Relaxed surfaces of OsSTe (P213)

Miller indices refer to the conventional cell with roughly a = 6.0 Å. A slab's termination, or an adsorbate's site, needn't be the most stable one. Unless it was free, the lattice is the bulk crystal's, which may come from another functional.

A (100) slab (8 Os, 8 S and 8 Te atoms), relaxed in r2SCAN:
24
Lattice="6.0574 0 0 0 6.0574 0 0 0 24.9723" pbc="T T F"
Te 0.844 5.271 7.118
S 2.333 2.248 7.357
Os 3.124 0.163 7.988
Os 0.218 2.982 8.176
S 5.374 0.751 8.623
Te 3.846 3.807 8.644
S 0.737 3.751 10.231
Te 2.275 0.739 10.253
Os 5.982 5.941 10.87
Os 2.954 3.108 11.045
Te 5.312 2.258 11.729
S 3.754 5.323 11.696
Te 0.745 5.287 13.243
S 2.304 2.295 13.276
Os 3.103 0.08 13.928
Os 0.076 2.912 14.102
S 5.321 0.723 14.741
Te 3.782 3.768 14.719
Te 2.211 0.778 16.328
S 0.683 3.78 16.349
Os 5.84 6.01 16.796
Os 2.933 3.192 16.984
S 3.724 5.276 17.615
Te 5.213 2.242 17.854

A (110) slab (12 Os, 12 S and 12 Te atoms), relaxed in r2SCAN:
36
Lattice="6.0574 0 0 0 8.5664 0 0 0 27.3479" pbc="T T F"
S 5.81 6.439 7.438
Te 2.381 5.337 8.196
Os 5.873 4.407 8.331
S 3.841 3.273 8.412
Os 0.102 8.318 8.526
Te 3.599 0.01 9.123
Te 0.767 2.153 9.331
Os 3.115 2.288 10.453
Te 5.249 5.375 10.544
S 0.659 7.463 10.519
Os 2.873 6.419 10.552
S 5.309 2.133 11.477
S 2.283 4.286 11.575
Os 5.938 0.006 12.48
Te 2.249 1.07 12.581
Os 0.056 4.145 12.617
S 3.703 7.563 12.563
Te 3.744 4.283 13.661
Te 0.715 6.425 13.686
Os 3.084 6.563 14.731
Te 5.277 1.072 14.767
S 0.674 3.145 14.785
Os 2.909 2.135 14.868
S 5.312 6.422 15.773
S 2.28 0.009 15.871
S 3.687 3.245 16.829
Os 5.901 4.289 16.795
Te 2.221 5.333 16.804
Os 0.086 8.42 16.895
Te 3.796 8.555 18.017
Te 0.57 2.132 18.225
Os 3.131 2.39 18.822
S 0.812 7.435 18.936
Os 2.844 6.301 19.017
Te 5.409 5.371 19.152
S 2.781 4.269 19.91

A (111) slab (12 Os, 12 S and 12 Te atoms), relaxed in r2SCAN with the first 12 atoms held:
36
Lattice="8.5664 0 0 4.2832 7.4187 0 0 0 24.0238" pbc="T T F"
S 6.425 0.068 10.687
S 1.13 1.821 10.687
S 5.295 5.53 10.687
Te 8.566 4.946 11.579
Os 0 0 11.872
Os 4.406 0.071 12.073
Os 2.142 3.567 12.073
Os 6.302 3.781 12.073
S 4.283 2.473 12.532
Te 7.501 1.858 13.337
Te 11.773 5.567 13.337
Te 6.425 7.412 13.337
S 5.269 0.584 7.438
S 2.155 2.564 7.438
S 5.426 4.271 7.438
Te 0 0 7.844
Os 4.283 2.473 8.309
Os 8.853 2.538 8.707
Os 6.338 5.901 8.707
Os 10.508 6.398 8.707
S 8.566 4.946 9.027
Te 3.195 0.565 9.85
Te 6.48 2.484 9.85
Te 3.175 4.37 9.85
S 9.523 3.07 14.188
S 6.464 5.055 14.188
S 9.713 6.712 14.188
Te 4.283 2.473 15.03
Os 8.566 4.946 15.347
Os 6.345 1 15.511
Os 1.977 1.423 15.511
Os 4.527 4.995 15.511
S 0 0 15.97
Te 6.798 3.46 16.804
Te 10.737 4.157 16.804
Te 8.164 7.22 16.804

A (221) slab (24 Os, 24 S and 24 Te atoms), relaxed in r2SCAN with the first 28 atoms held:
72
Lattice="8.5664 0 0 4.2832 12.8496 0 0 0 27.6158" pbc="T T F"
Os 2.142 6.302 11.61
Os 6.302 6.507 11.552
S 1.012 0.674 11.761
Te 6.425 10.345 11.779
S 4.283 5.374 12.349
Te 3.207 8.57 12.281
Os 8.566 2.814 12.387
Os 4.406 2.938 12.561
Te 4.283 0.355 12.778
S 9.696 9.955 12.77
S 6.425 8.269 13.247
Te 7.501 5.001 13.291
Os 10.708 12.012 13.629
Os 6.302 12.218 13.571
Te 2.142 3.207 13.798
S 9.578 6.385 13.78
Te 7.49 1.432 14.3
Os 8.566 8.525 14.406
S 4.283 11.085 14.368
Os 4.406 8.649 14.58
S 5.413 2.816 14.79
Te 4.283 6.066 14.797
S 2.142 1.13 15.266
Te 7.501 10.712 15.31
Os 6.425 4.874 15.648
Os 2.018 5.079 15.59
Te 10.708 8.918 15.817
S 9.578 12.096 15.799
S 2.122 4.27 7.573
S 5.302 2.199 7.945
Os 4.169 4.067 8.428
Te 8.547 1.758 8.524
Os 8.808 4.341 8.765
S 5.433 11.413 8.935
Te 3.231 6.571 9.197
S 10.712 9.825 9.406
Os 6.243 0.959 9.629
Os 2.032 0.451 9.732
Te 6.417 4.727 9.701
S 5.27 7.864 9.777
Te 3.168 2.793 10.328
Os 4.243 10.036 10.332
S 8.556 12.515 10.314
Te 8.546 7.427 10.47
Os 8.876 10.119 10.618
S 9.672 4.231 10.815
S 6.436 2.571 11.229
Te 11.749 12.203 11.292
Te 7.517 7.112 16.318
S 8.556 3.922 16.351
Os 4.296 1.337 16.455
Os 8.714 1.535 16.615
S 5.432 8.475 16.798
Te 4.282 11.813 16.849
S 10.746 6.871 17.223
Te 3.229 3.553 17.263
Os 10.529 10.744 17.532
Os 6.388 10.477 17.64
S 5.232 5.023 17.707
Te 6.427 1.668 18.106
S 8.586 9.545 18.308
Os 4.268 7.124 18.382
Te 7.502 12.789 18.473
Os 8.822 7.177 18.563
S 1.231 1.536 18.802
Te 8.554 4.596 18.809
Te 3.887 9.675 19.21
Os 6.125 4.071 19.503
Os 2.237 3.534 19.553
Te 6.452 6.801 19.966
Te 2.41 6.245 20.15
S 4.257 3.387 20.433
